Relaxed point defects in Zn3P2O8 (P21/c)

Each is one defect in a periodic cell, named by the atoms that it adds and removes. Nearby atoms may have rearranged, and its site needn't be the most stable one. Unless it was free, the lattice is the bulk crystal's, which may come from another functional.

O in place of one P atom (O65P15Zn24, charge -3), loosely relaxed in r2SCAN:
104
Lattice="-4.8675 0 -8.0273 8.2706 -9.1374 0.0032 -8.2706 -9.1374 -0.0032" pbc="T T T"
Zn -9.716 -11.637 -7.817
Zn -1.801 -11.59 -7.617
Zn -10.881 -8.073 -7.637
Zn -2.698 -8.067 -7.593
O -11.398 -10.035 -7.539
O -10.088 -6.161 -7.503
O -3.146 -10.032 -7.377
O -5.571 -1.662 -7.438
O -5.628 -10.638 -7.322
O -3.698 -13.701 -7.174
O -1.93 -6.249 -7.232
O -3.913 -4.773 -7.213
Zn -5.445 -3.575 -7.086
O -8.614 -10.186 -7.02
O -0.386 -10.236 -6.992
O -7.269 -6.473 -6.657
P -4.488 -9.982 -6.586
P -4.368 -1.044 -6.65
P -2.449 -14.255 -6.533
O 0.872 -6.85 -6.54
P -2.612 -5.114 -6.469
O -1.717 -3.862 -6.382
O -1.463 -13.052 -6.347
O -4.693 -8.471 -6.328
O -6.776 -13.546 -6.162
O 3.586 -8.778 -6.152
O -9.892 -8.367 -5.828
O -6.687 -4.155 -5.801
P -0.665 -9.726 -5.558
P -8.955 -9.593 -5.626
O -1.557 -8.478 -5.625
P 1.093 -5.71 -5.524
P -7.048 -5.594 -5.453
O -4.167 -2.072 -5.542
O -2.724 -14.961 -5.212
O -4.374 -10.673 -5.235
Zn 2.177 -8.162 -5.07
Zn -5.698 -12.328 -5.039
O -2.946 -5.603 -5.042
O 0.666 -9.397 -4.857
O -7.714 -9.082 -4.932
Zn -5.998 -8.243 -4.916
O -9.707 -10.649 -4.818
O -1.326 -10.841 -4.744
O -0.212 -5.49 -4.72
O -0.037 -14.639 -4.572
O -5.909 -6.285 -4.643
O 2.189 -6.297 -4.582
Zn -0.573 -3.47 -4.577
Zn -1.527 -16.179 -4.353
Zn -0.58 -12.74 -4.385
Zn -1.661 -6.98 -4.359
O -4.155 -12.999 -4.209
O -7.241 -11.793 -4.052
Zn -3.215 -11.411 -3.753
Zn -3.238 -2.087 -3.85
Zn -4.362 -14.703 -3.477
Zn -4.352 -5.619 -3.533
O -4.73 -3.624 -3.411
O 1.084 -12.048 -3.348
O -3.687 -7.559 -3.33
O 4.584 -7.464 -3.268
O 2.629 -8.975 -3.159
O -5.633 -9.099 -3.094
O -1.99 -3.482 -3.058
Zn 1.099 -10.158 -2.962
O -1.85 -12.613 -2.846
O -0.734 -16.373 -2.664
O -0.778 -7.099 -2.687
Zn -6.987 -10.615 -2.639
P 2.272 -12.659 -2.539
P -4.288 -8.679 -2.468
P 3.955 -8.595 -2.468
O -3.351 -9.9 -2.37
O 4.865 -9.842 -2.423
O 1.973 -14.087 -2.109
O -5.478 -12.781 -2.127
O 2.396 -5.058 -1.992
O -0.258 -9.47 -1.866
O -8.375 -9.568 -1.839
O -3.143 -5.288 -1.727
O -3.12 -14.434 -1.59
P -2.257 -4.025 -1.643
P -0.488 -17.285 -1.492
P -2.216 -13.185 -1.453
P -0.567 -8.018 -1.503
O 2.473 -11.653 -1.411
O -6.176 -11.91 -1.199
Zn 0.742 -5.404 -1.169
O -4.554 -8.13 -1.052
O 3.684 -8.121 -1.017
O -0.917 -4.39 -0.96
Zn 0.624 -14.581 -0.793
O -0.947 -13.563 -0.764
O 0.647 -7.356 -0.776
O -2.899 -2.947 -0.777
O 0.62 -16.56 -0.656
O -2.993 -12.07 -0.709
O 6.476 -8.281 -0.652
O -1.835 -8.123 -0.644
Zn 5.92 -10.186 -0.469
Zn -2.25 -10.167 -0.45
Zn 5.046 -6.754 -0.311
Zn -3.341 -6.674 -0.292

O in place of one P atom (O65P15Zn24, charge -5), loosely relaxed in r2SCAN:
104
Lattice="-4.8675 0 -8.0273 8.2706 -9.1374 0.0032 -8.2706 -9.1374 -0.0032" pbc="T T T"
O -3.252 -9.539 -7.865
Zn -9.848 -11.577 -7.818
Zn -10.94 -8.091 -7.613
O -1.902 -15.287 -7.443
O -11.399 -10.044 -7.407
O -5.56 -1.646 -7.385
Zn -1.93 -11.379 -7.346
O -1.972 -6.216 -7.254
Zn -5.505 -3.587 -7.191
O -3.772 -13.698 -7.123
O -3.966 -4.737 -7.139
O -5.435 -10.711 -7.013
O -8.625 -10.245 -6.984
O -0.311 -10.221 -6.879
P -4.152 -9.865 -6.668
O 0.802 -6.827 -6.672
O -7.31 -6.397 -6.681
P -4.402 -1.011 -6.552
P -2.499 -14.218 -6.467
P -2.652 -5.101 -6.481
O -6.926 -13.507 -6.41
O -1.747 -3.831 -6.391
O -1.506 -13.032 -6.308
O 3.552 -8.724 -6.129
O -4.56 -8.611 -5.942
O -3.281 -10.815 -5.816
O -9.889 -8.352 -5.846
O -6.715 -4.085 -5.807
P 1.1 -5.69 -5.71
P -8.98 -9.59 -5.613
Zn -5.769 -12.217 -5.49
P -7.079 -5.531 -5.464
P -0.453 -9.649 -5.438
O -1.44 -8.511 -5.433
O -4.238 -1.996 -5.41
O -2.785 -14.864 -5.131
O -7.722 -9.086 -4.962
O -2.906 -5.576 -5.02
Zn -6.076 -8.17 -4.901
O 2.337 -6.116 -4.892
O -9.737 -10.618 -4.782
O 0.91 -9.224 -4.848
Zn 2.533 -7.989 -4.659
O -5.915 -6.227 -4.694
O -0.113 -5.514 -4.742
Zn -0.592 -3.5 -4.661
O -0.038 -14.599 -4.553
O -0.908 -10.793 -4.518
Zn -0.508 -12.719 -4.357
Zn -1.588 -6.924 -4.392
Zn -1.798 -16.231 -4.266
O -7.252 -11.783 -4.284
O -4.535 -12.683 -4.132
Zn -3.264 -11.326 -3.833
Zn -3.212 -2.19 -3.815
Zn -4.356 -5.59 -3.544
O 4.694 -7.775 -3.424
O -3.793 -7.476 -3.279
O -4.713 -3.616 -3.304
O -5.689 -9.09 -3.15
Zn -5.082 -14.172 -3.053
O 1.126 -12.022 -3.106
O -1.962 -3.573 -3.07
O -1.966 -12.62 -2.977
Zn 0.979 -10.1 -2.976
O 2.764 -9.223 -3.034
O -0.669 -16.465 -2.762
Zn -6.919 -10.707 -2.805
O -1.024 -7.102 -2.583
O -3.405 -9.852 -2.512
P 4.133 -8.795 -2.461
P -4.358 -8.659 -2.496
P 2.331 -12.673 -2.362
O 5.028 -10.039 -2.339
O 2.167 -6.495 -2.19
O 2.013 -14.135 -2.056
O -8.254 -9.622 -1.883
O -0.336 -9.415 -1.799
O -3.248 -14.367 -1.652
O -3.143 -5.292 -1.664
P -0.41 -17.351 -1.567
P -2.249 -13.18 -1.568
P -2.204 -4.07 -1.627
O 2.229 -4.021 -1.581
P -0.801 -8.004 -1.391
Zn 0.808 -5.393 -1.424
O -6.073 -11.701 -1.336
O 2.613 -11.807 -1.162
O -4.659 -8.175 -1.055
O -0.96 -13.67 -0.988
O 3.968 -8.257 -1.024
O -0.84 -4.448 -1.016
Zn 0.658 -14.611 -0.758
O 0.67 -16.58 -0.728
O -2.885 -12.032 -0.747
O 6.57 -8.318 -0.714
O -2.751 -2.986 -0.723
O -2.087 -8.295 -0.58
Zn 2.138 -7.614 -0.496
O 0.172 -7.258 -0.477
Zn 5.155 -6.754 -0.455
Zn 5.924 -10.191 -0.383
Zn -3.47 -6.684 -0.263
Zn -2.128 -10.273 -0.219

O in place of one P atom (O65P15Zn24, charge +2, atomic moments summing to 0.8 μB), loosely relaxed in r2SCAN:
104
Lattice="-4.8675 0 -8.0273 8.2706 -9.1374 0.0032 -8.2706 -9.1374 -0.0032" pbc="T T T"
Zn -1.511 -11.604 -7.8
Zn -9.668 -11.555 -7.634
O -11.243 -10.249 -7.629
Zn -2.581 -8.217 -7.584
Zn -10.933 -8.116 -7.537
O -1.887 -6.286 -7.358
O -5.457 -1.737 -7.44
O -5.454 -10.859 -7.304
O -2.989 -10.167 -7.334
O -3.85 -4.77 -7.277
O -1.925 -15.371 -7.244
O -3.9 -13.877 -7.222
Zn -5.495 -12.778 -7.06
O -0.248 -10.161 -7.037
O -8.488 -10.127 -6.979
Zn -5.458 -3.639 -6.977
P -4.221 -1.172 -6.687
O -7.308 -6.659 -6.553
O 1.078 -6.543 -6.551
P -2.598 -14.23 -6.475
P -4.275 -10.239 -6.487
P -2.556 -5.175 -6.539
O -1.619 -3.94 -6.46
O -1.683 -12.991 -6.383
O 3.832 -8.856 -6.239
O -4.561 -8.781 -6.138
O -6.876 -4.207 -5.876
O -6.743 -13.285 -5.737
O -9.817 -8.448 -5.657
O -1.45 -8.429 -5.65
P -8.866 -9.651 -5.561
P -0.49 -9.634 -5.619
O -3.995 -2.16 -5.555
P -7.145 -5.641 -5.43
P 1.196 -5.587 -5.367
O -4.106 -11.159 -5.277
Zn 2.412 -8.136 -5.165
Zn -5.978 -8.107 -5.117
O -2.87 -5.642 -5.109
O -2.921 -14.719 -5.035
O 0.825 -9.26 -4.925
O -9.513 -10.812 -4.798
O -1.105 -10.767 -4.761
O -7.578 -9.232 -4.823
O -0.161 -14.671 -4.583
O -5.954 -6.225 -4.614
O -0.13 -5.506 -4.584
Zn -0.737 -3.61 -4.551
Zn -0.507 -12.702 -4.528
O 2.353 -6.237 -4.507
Zn -1.613 -16.15 -4.273
Zn -1.643 -7.025 -4.252
Zn -2.845 -10.906 -3.846
Zn -3.306 -2.187 -3.747
Zn -4.247 -14.877 -3.551
Zn -4.332 -5.584 -3.552
O -4.766 -3.633 -3.463
O 1.051 -12.037 -3.4
O -7.452 -11.904 -3.354
O 2.774 -9.018 -3.268
O 4.758 -7.562 -3.303
O -3.599 -7.445 -3.293
O -5.542 -8.967 -3.19
O -2.08 -12.585 -2.988
Zn 1.174 -10.113 -3.026
Zn -7.188 -9.95 -3.015
O -2.026 -3.576 -2.942
O -4.845 -12.154 -2.788
P 2.235 -12.64 -2.585
O -0.724 -7.126 -2.558
O -0.763 -16.209 -2.528
P 4.054 -8.66 -2.489
P -4.251 -8.552 -2.454
O 4.958 -9.903 -2.379
O 1.409 -4.653 -2.372
O -3.291 -9.759 -2.349
O 0.911 -3.432 -2.16
O 1.946 -14.061 -2.129
O -0.278 -9.585 -1.915
O -5.322 -11.53 -1.845
O -8.565 -9.503 -1.822
O -3.393 -14.338 -1.726
P -2.392 -13.144 -1.587
O -3.312 -5.294 -1.61
O 2.449 -11.617 -1.48
P -2.371 -4.082 -1.517
P -0.586 -17.201 -1.388
P -0.538 -8.156 -1.448
Zn 0.533 -14.707 -1.085
O 3.703 -8.115 -1.089
O -4.596 -8.066 -1.034
Zn 0.437 -5.697 -0.976
O -1.119 -13.62 -0.864
O -1.097 -4.513 -0.763
O -2.995 -12.042 -0.682
O 0.694 -7.578 -0.669
O -2.991 -2.936 -0.713
O 0.606 -16.601 -0.585
Zn 6.05 -10.201 -0.498
O -1.781 -8.224 -0.548
O 6.407 -8.188 -0.533
Zn -2.165 -10.164 -0.405
Zn -3.379 -6.701 -0.208
Zn 4.933 -6.73 -0.207

O in place of one P atom (O65P15Zn24, charge -2, atomic moments summing to 0.9 μB), loosely relaxed in r2SCAN:
104
Lattice="-4.8675 0 -8.0273 8.2706 -9.1374 0.0032 -8.2706 -9.1374 -0.0032" pbc="T T T"
Zn -9.777 -11.572 -7.777
Zn -1.728 -11.552 -7.671
Zn -10.896 -8.072 -7.618
Zn -2.643 -8.069 -7.59
O -11.347 -10.077 -7.538
O -1.847 -15.298 -7.404
O -3.121 -10.015 -7.426
O -5.54 -1.661 -7.444
O -5.607 -10.652 -7.342
O -1.928 -6.222 -7.296
O -3.9 -4.75 -7.22
O -3.769 -13.717 -7.117
O -8.596 -10.175 -7
O -0.36 -10.204 -6.992
Zn -5.449 -3.569 -7.047
P -4.335 -1.061 -6.656
P -4.445 -10.026 -6.611
O 0.893 -6.844 -6.565
O -7.26 -6.519 -6.633
P -2.487 -14.217 -6.498
P -2.593 -5.11 -6.487
O -1.519 -13.003 -6.356
O -1.7 -3.857 -6.395
O -6.726 -13.552 -6.18
O 3.649 -8.779 -6.182
O -4.657 -8.545 -6.247
O -9.871 -8.364 -5.793
O -6.74 -4.156 -5.822
P -0.642 -9.704 -5.555
P -8.949 -9.601 -5.601
O -1.537 -8.456 -5.619
P 1.134 -5.716 -5.548
O -4.153 -2.078 -5.536
P -7.073 -5.595 -5.449
O -4.27 -10.85 -5.332
O -2.766 -14.841 -5.118
Zn -5.693 -12.307 -5.117
Zn 2.22 -8.191 -5.101
O -2.915 -5.613 -5.064
Zn -6.029 -8.194 -4.963
O 0.69 -9.378 -4.857
O -7.7 -9.13 -4.877
O -9.696 -10.67 -4.805
O -1.302 -10.822 -4.742
O -0.16 -5.499 -4.724
O -0.074 -14.641 -4.591
O -5.924 -6.255 -4.627
O 2.259 -6.313 -4.638
Zn -0.574 -3.495 -4.558
Zn -0.553 -12.721 -4.404
Zn -1.569 -16.162 -4.331
Zn -1.618 -6.965 -4.331
O -7.219 -11.838 -4.067
O -4.367 -12.888 -3.849
Zn -3.235 -2.114 -3.831
Zn -3.176 -11.331 -3.727
Zn -4.308 -14.759 -3.605
Zn -4.331 -5.614 -3.545
O 1.088 -12.041 -3.366
O -4.734 -3.64 -3.415
O -3.656 -7.521 -3.308
O 4.634 -7.495 -3.313
O 2.659 -8.972 -3.182
O -5.602 -9.066 -3.146
Zn 1.121 -10.147 -2.956
O -1.99 -3.508 -3.026
O -1.874 -12.631 -2.887
Zn -7.032 -10.482 -2.851
O -0.694 -16.376 -2.676
O -0.762 -7.059 -2.631
P 2.266 -12.653 -2.544
P -4.282 -8.642 -2.47
P 3.985 -8.604 -2.488
O -3.35 -9.865 -2.362
O 4.89 -9.851 -2.426
O 2.022 -4.959 -2.269
O 1.954 -14.064 -2.077
O -0.288 -9.481 -1.907
O -5.441 -13.049 -1.803
O -8.316 -9.557 -1.816
O -3.197 -14.447 -1.655
O -3.186 -5.275 -1.683
P -2.29 -4.02 -1.602
P -0.455 -17.272 -1.491
P -2.269 -13.205 -1.5
P -0.582 -8.044 -1.486
O 2.471 -11.619 -1.441
O -6.152 -11.95 -1.279
O -4.582 -8.103 -1.054
Zn 0.623 -5.495 -1.082
O 3.714 -8.104 -1.048
O -0.972 -4.393 -0.889
Zn 0.6 -14.557 -0.781
O -1.03 -13.637 -0.787
O -3.032 -12.078 -0.757
O -2.943 -2.918 -0.772
O 6.5 -8.276 -0.667
O 0.631 -7.424 -0.716
O 0.635 -16.538 -0.644
O -1.853 -8.153 -0.634
Zn -2.253 -10.198 -0.451
Zn 5.947 -10.175 -0.465
Zn 5.095 -6.753 -0.342
Zn -3.355 -6.678 -0.263

O in place of one P atom (O65P15Zn24, charge -4, atomic moments summing to 0.9 μB), loosely relaxed in r2SCAN:
104
Lattice="-4.8675 0 -8.0273 8.2706 -9.1374 0.0032 -8.2706 -9.1374 -0.0032" pbc="T T T"
Zn -9.773 -11.557 -7.804
O -3.243 -9.58 -7.822
Zn -10.945 -8.09 -7.594
O -11.356 -10.109 -7.463
O -1.901 -15.295 -7.435
Zn -1.925 -11.395 -7.369
O -5.538 -1.666 -7.412
O -1.926 -6.229 -7.255
O -3.889 -4.705 -7.25
Zn -5.494 -3.606 -7.159
O -3.78 -13.701 -7.116
O -5.454 -10.729 -7.007
O -8.591 -10.212 -6.974
O -0.331 -10.224 -6.889
O -7.305 -6.414 -6.678
P -4.17 -9.895 -6.644
O 0.828 -6.847 -6.641
P -4.358 -1.06 -6.596
P -2.502 -14.221 -6.469
P -2.611 -5.099 -6.508
O -6.886 -13.543 -6.37
O -1.703 -3.835 -6.418
O -1.512 -13.031 -6.315
O 3.631 -8.759 -6.178
O -4.569 -8.63 -5.932
O -3.334 -10.861 -5.781
O -9.891 -8.363 -5.826
O -6.714 -4.096 -5.805
P 1.097 -5.711 -5.666
P -8.973 -9.591 -5.597
Zn -5.739 -12.236 -5.488
P -7.086 -5.539 -5.463
P -0.47 -9.667 -5.444
O -1.444 -8.516 -5.429
O -4.201 -2.041 -5.45
O -2.79 -14.849 -5.123
O -2.927 -5.553 -5.059
O 0.909 -9.274 -4.867
O -7.729 -9.09 -4.905
Zn -6.084 -8.151 -4.915
O -9.726 -10.639 -4.786
Zn 2.512 -8.065 -4.782
O 2.317 -6.17 -4.821
O -5.915 -6.219 -4.688
O -0.134 -5.523 -4.728
O -0.043 -14.602 -4.552
Zn -0.579 -3.498 -4.646
O -0.943 -10.805 -4.526
Zn -1.627 -6.936 -4.379
Zn -1.814 -16.222 -4.252
Zn -0.526 -12.729 -4.347
O -7.217 -11.81 -4.264
O -4.537 -12.736 -4.078
Zn -3.26 -11.334 -3.822
Zn -3.222 -2.185 -3.813
Zn -4.367 -5.585 -3.531
O 4.67 -7.709 -3.415
O -3.772 -7.464 -3.275
O -4.717 -3.612 -3.312
Zn -5.038 -14.282 -3.115
O 1.116 -12.03 -3.128
O 2.744 -9.172 -3.058
O -5.696 -9.043 -3.148
O -1.961 -3.57 -3.079
O -1.981 -12.624 -2.956
Zn 0.986 -10.109 -2.979
Zn -7.004 -10.564 -2.92
O -0.686 -16.45 -2.746
O -1.001 -7.095 -2.583
O -3.428 -9.856 -2.511
P 4.114 -8.755 -2.478
P -4.356 -8.642 -2.493
P 2.323 -12.665 -2.373
O 5.013 -9.998 -2.37
O 2.011 -14.126 -2.053
O 2.182 -6.374 -2.071
O -8.283 -9.612 -1.856
O -0.326 -9.424 -1.798
O -3.126 -5.285 -1.659
O 2.219 -3.871 -1.706
O -3.285 -14.353 -1.627
P -2.209 -4.049 -1.633
P -0.429 -17.33 -1.549
P -2.268 -13.182 -1.547
O -5.983 -11.657 -1.428
P -0.788 -8.012 -1.401
Zn 0.744 -5.433 -1.353
O 2.596 -11.779 -1.185
O -4.66 -8.168 -1.05
O -0.987 -13.675 -0.954
O 3.943 -8.245 -1.031
O -0.836 -4.409 -1.013
Zn 0.649 -14.598 -0.758
O 0.66 -16.576 -0.712
O -2.913 -12.024 -0.735
O 6.554 -8.304 -0.692
O -2.768 -2.966 -0.738
O -2.072 -8.292 -0.588
O 0.189 -7.273 -0.474
Zn 5.917 -10.187 -0.391
Zn 2.137 -7.658 -0.427
Zn 5.132 -6.744 -0.418
Zn -3.479 -6.677 -0.258
Zn -2.112 -10.266 -0.219

Zn in place of one O atom (O63P16Zn25, charge +2), loosely relaxed in r2SCAN:
104
Lattice="-4.8675 0 -8.0273 8.2706 -9.1374 0.0032 -8.2706 -9.1374 -0.0032" pbc="T T T"
Zn -1.233 -11.847 -7.697
Zn -9.973 -11.451 -7.717
O -3.152 -10.06 -7.715
Zn -10.779 -8.093 -7.666
Zn -2.613 -8.085 -7.52
O -5.516 -1.715 -7.468
O -11.433 -9.895 -7.359
O -1.889 -15.364 -7.334
O -5.563 -10.788 -7.267
O -1.92 -6.148 -7.315
O -3.854 -13.88 -7.213
O -3.903 -4.701 -7.156
Zn -5.436 -12.723 -7.082
O -0.29 -10.238 -7.103
O -8.632 -10.121 -7.063
Zn -5.5 -3.576 -7.057
O 1.134 -6.504 -6.746
P -4.281 -10.162 -6.643
O -7.345 -6.562 -6.635
P -4.52 -0.862 -6.576
P -2.565 -14.284 -6.47
Zn 2.279 -8.185 -6.542
P -2.575 -5.048 -6.457
O -1.69 -3.793 -6.38
O -1.634 -13.075 -6.284
O -4.509 -8.702 -6.238
O -6.842 -4.151 -5.862
O -6.688 -13.329 -5.797
O -1.538 -8.488 -5.764
P -0.496 -9.642 -5.693
P -8.862 -9.648 -5.6
O -9.751 -8.395 -5.622
O -3.862 -11.088 -5.533
P -7.113 -5.607 -5.476
P 1.187 -5.614 -5.477
O 0.855 -9 -5.276
O -4.311 -1.684 -5.317
O -2.911 -14.868 -5.082
Zn -5.952 -8.153 -5.124
O -2.861 -5.604 -5.054
O -7.504 -9.328 -4.944
O -9.508 -10.776 -4.784
O -0.95 -10.713 -4.725
O -5.895 -6.249 -4.745
O -0.159 -5.548 -4.749
O 2.228 -6.381 -4.593
O -0.069 -14.635 -4.545
Zn -0.529 -3.539 -4.488
Zn -0.374 -12.598 -4.37
Zn -1.779 -7.116 -4.355
Zn -1.511 -16.08 -4.308
Zn -3.226 -11.303 -3.756
Zn -3.223 -2.086 -3.804
Zn 1.306 -7.892 -3.708
Zn -4.298 -14.758 -3.574
Zn -4.328 -5.649 -3.596
O -4.728 -12.776 -3.468
O -4.689 -3.658 -3.489
O -7.197 -12.081 -3.372
O -3.562 -7.53 -3.368
O -5.538 -9.014 -3.267
O 4.429 -7.554 -3.273
O 1.132 -12.059 -3.141
Zn -7.122 -10.154 -3.083
O -1.946 -12.63 -3.023
O -1.951 -3.485 -3.018
O -0.485 -7.48 -2.903
O 2.484 -9.08 -2.737
P 2.356 -12.792 -2.57
P -5.989 -12.673 -2.581
O -0.853 -16.215 -2.515
P -4.241 -8.629 -2.532
O -3.336 -9.865 -2.399
O 4.838 -9.867 -2.317
P 3.924 -8.623 -2.325
O 2.094 -14.263 -2.23
O 2.016 -4.985 -2.152
O -8.505 -9.504 -1.971
O -3.147 -5.322 -1.759
O -3.156 -14.387 -1.7
Zn 1.399 -10.459 -1.722
O -0.338 -9.681 -1.707
P -2.239 -13.145 -1.597
P -2.233 -4.093 -1.633
P -0.541 -17.247 -1.458
P -0.538 -8.181 -1.508
O -5.808 -11.681 -1.443
O 2.618 -11.961 -1.289
Zn 0.638 -14.708 -1.09
O -4.573 -8.059 -1.137
O -0.908 -13.527 -0.904
O 3.775 -8.055 -0.894
Zn 0.688 -5.555 -0.934
O -0.931 -4.493 -0.92
O -1.862 -8.056 -0.784
O 0.647 -7.497 -0.763
O -2.884 -12.061 -0.742
O -2.876 -3.022 -0.737
O 0.618 -16.614 -0.618
Zn 6.016 -10.26 -0.593
Zn -2.272 -10.165 -0.498
O 6.517 -8.309 -0.491
Zn -3.355 -6.646 -0.309
Zn 4.782 -6.493 -0.248

Zn in place of one O atom (O63P16Zn25, charge +4), loosely relaxed in r2SCAN:
104
Lattice="-4.8675 0 -8.0273 8.2706 -9.1374 0.0032 -8.2706 -9.1374 -0.0032" pbc="T T T"
Zn -1.471 -11.591 -7.921
Zn -9.826 -11.61 -7.646
Zn -10.898 -8.131 -7.565
Zn -2.634 -8.144 -7.595
O -2.929 -10.116 -7.462
O -1.963 -15.362 -7.38
O -5.427 -10.714 -7.365
O -11.283 -10.133 -7.351
O -3.927 -13.898 -7.235
Zn -5.398 -12.625 -7.234
O -2.122 -6.119 -7.221
O -0.143 -10.184 -7.139
O -5.475 -1.683 -7.035
O -8.528 -10.319 -6.947
O -7.318 -6.705 -6.721
O 1.035 -6.42 -6.666
O -3.968 -4.537 -6.689
P -2.594 -14.233 -6.551
P -4.19 -10.198 -6.57
O -1.691 -12.99 -6.474
P -4.254 -0.933 -6.467
O 3.794 -8.562 -6.254
P -2.598 -5.063 -6.194
O -1.618 -3.875 -6.203
O -4.416 -8.742 -6.119
O -6.809 -4.282 -6.117
O -6.65 -13.184 -5.91
O -9.7 -8.447 -5.771
O -1.382 -8.438 -5.799
P -0.43 -9.652 -5.736
Zn 2.132 -7.918 -5.74
Zn -5.249 -3.317 -5.656
P -8.803 -9.674 -5.58
P -7.109 -5.685 -5.611
O -4.008 -11.207 -5.453
P 1.256 -5.43 -5.494
O -2.864 -14.766 -5.117
O -4.093 -1.671 -5.13
O 0.895 -9.197 -5.017
Zn -5.908 -8.22 -5.034
O -7.47 -9.359 -4.898
O -0.96 -10.728 -4.769
O -5.934 -6.297 -4.779
O -2.775 -5.708 -4.824
O -0.115 -14.677 -4.736
Zn -0.678 -12.774 -4.633
O -9.475 -10.692 -4.628
O 2.281 -6.233 -4.574
O -0.003 -5.358 -4.594
Zn -1.502 -16.111 -4.495
Zn -0.653 -3.481 -4.342
Zn -2.042 -7.461 -4.243
O -4.889 -3.739 -3.726
Zn -4.142 -14.769 -3.6
Zn -3.548 -11.421 -3.646
Zn -2.992 -1.796 -3.601
O 0.983 -12.201 -3.474
Zn -4.472 -5.732 -3.472
O -4.925 -12.955 -3.364
Zn 0.574 -10.359 -3.33
O -3.74 -7.646 -3.281
O -7.308 -12.107 -3.185
O 4.833 -7.529 -3.215
O -2.071 -12.646 -3.077
O -5.703 -9.088 -3.093
O -2.182 -3.483 -3.05
O -0.445 -16.733 -3.008
Zn -7.325 -10.166 -3.012
Zn 0.757 -6.171 -2.957
O -0.641 -7.451 -2.832
P 2.223 -12.737 -2.697
P -6.118 -12.737 -2.409
O -3.443 -9.968 -2.35
P -4.375 -8.753 -2.404
O 2.004 -14.185 -2.235
O 5.002 -9.791 -2.053
P 4.875 -8.283 -1.902
O -3.353 -5.36 -1.766
O 1.752 -5.001 -1.847
O 0.121 -9.571 -1.728
P -2.356 -4.183 -1.673
P -0.544 -17.301 -1.637
O -3.217 -14.351 -1.649
P -2.25 -13.137 -1.62
O 2.539 -11.756 -1.604
O -8.678 -9.697 -1.614
P -0.459 -8.201 -1.464
O -5.774 -11.787 -1.306
O -0.992 -4.718 -1.308
O 6.237 -7.892 -1.079
Zn 0.666 -14.727 -1.036
O -0.898 -13.548 -1.02
O -4.611 -8.182 -0.995
O 3.801 -7.836 -0.923
O -1.794 -8.298 -0.753
O 0.437 -16.624 -0.684
O -2.834 -12.062 -0.709
O 0.607 -7.342 -0.702
O -2.91 -3.139 -0.695
Zn 6.334 -10.637 -0.386
Zn -2.263 -10.184 -0.366
Zn -3.448 -6.689 -0.307
Zn 0.379 -5.418 -0.265
Zn 4.534 -6.151 -0.029

Zn in place of one O atom (O63P16Zn25, charge -2), loosely relaxed in r2SCAN:
104
Lattice="-4.8675 0 -8.0273 8.2706 -9.1374 0.0032 -8.2706 -9.1374 -0.0032" pbc="T T T"
Zn -9.714 -11.702 -7.741
Zn -2.503 -8.169 -7.664
Zn -1.885 -11.631 -7.626
O -11.163 -10.186 -7.461
O -3.194 -10.028 -7.473
O -5.356 -1.737 -7.491
Zn -10.883 -8.117 -7.422
O -1.958 -6.231 -7.313
O -1.884 -15.313 -7.224
O -3.84 -13.777 -7.2
O -0.52 -10.351 -7.241
O -4.067 -4.997 -7.103
Zn -5.493 -3.637 -7.146
O -5.574 -10.786 -6.985
O -8.554 -10.164 -6.955
Zn -5.506 -12.72 -6.797
O 1.134 -6.386 -6.688
P -4.203 -1.11 -6.645
O -7.342 -6.595 -6.521
P -2.608 -14.247 -6.401
O -7.598 -13 -6.399
P -4.3 -10.105 -6.403
P -2.694 -5.209 -6.435
O 3.836 -8.769 -6.308
O -1.953 -3.88 -6.289
O -1.718 -12.986 -6.224
O -4.58 -8.665 -6.005
P -0.34 -9.681 -5.865
O 1.11 -9.3 -5.899
O -6.837 -4.167 -5.891
O -1.3 -8.463 -5.774
P 1.022 -5.187 -5.721
O -9.737 -8.394 -5.581
Zn 2.259 -7.789 -5.643
P -8.852 -9.653 -5.537
P -7.151 -5.58 -5.414
O -4.104 -2.004 -5.428
O -3.822 -11.016 -5.295
O -5.825 -14.045 -5.206
O -3.003 -14.827 -5.036
O -2.883 -5.801 -5.017
Zn -6.003 -8.081 -4.91
O -7.52 -9.31 -4.831
O -9.504 -10.759 -4.701
O -0.692 -10.663 -4.732
O -0.051 -5.482 -4.662
O -0.168 -14.604 -4.567
O -5.985 -6.179 -4.572
Zn -0.586 -12.65 -4.459
Zn -0.639 -3.512 -4.513
Zn -1.476 -7.072 -4.392
Zn -1.641 -16.075 -4.141
Zn -4.87 -15.448 -4.038
Zn -3.319 -2.159 -3.694
Zn -3.402 -11.278 -3.466
Zn -4.293 -5.611 -3.502
O -4.772 -3.663 -3.454
Zn 2.135 -8.524 -3.382
O -7.214 -12.162 -3.298
O -4.735 -12.629 -3.193
O 0.993 -12.22 -3.211
O -3.725 -7.488 -3.222
O -3.256 -16.597 -3.052
Zn -7.157 -10.261 -3.059
Zn 0.704 -10.247 -3.061
O -5.653 -9.008 -3.069
O -2.017 -3.593 -3.043
O -1.949 -12.557 -2.943
O -0.83 -7.319 -2.633
O -0.584 -16.149 -2.481
P -6.042 -12.865 -2.497
P 2.271 -12.726 -2.511
P -4.353 -8.569 -2.358
P 4.178 -8.617 -2.419
O 1.975 -5.254 -2.431
O 5.094 -9.899 -2.307
O -3.431 -9.784 -2.235
O 2.079 -14.172 -2.043
O -8.362 -9.46 -1.864
O -0.601 -9.719 -1.629
O -3.16 -5.31 -1.631
P -2.199 -4.106 -1.596
O -3.084 -14.328 -1.509
P -2.254 -13.07 -1.506
P -0.404 -17.196 -1.384
O 2.555 -11.749 -1.399
P -0.662 -8.192 -1.406
O 2.176 -3.146 -1.093
Zn 0.551 -14.628 -1.019
O -4.656 -8.027 -0.952
Zn 0.726 -5.706 -1.038
O -0.848 -4.54 -0.996
O 3.901 -8.129 -0.923
O -0.907 -13.317 -0.776
O -2.994 -11.928 -0.786
O 0.643 -7.635 -0.735
O -2.729 -3.007 -0.703
O 0.726 -16.543 -0.54
O 6.593 -8.228 -0.523
O -1.871 -8.079 -0.467
Zn 6.032 -10.208 -0.416
Zn 5.131 -6.722 -0.376
Zn -2.191 -10.148 -0.323
Zn -3.374 -6.661 -0.199
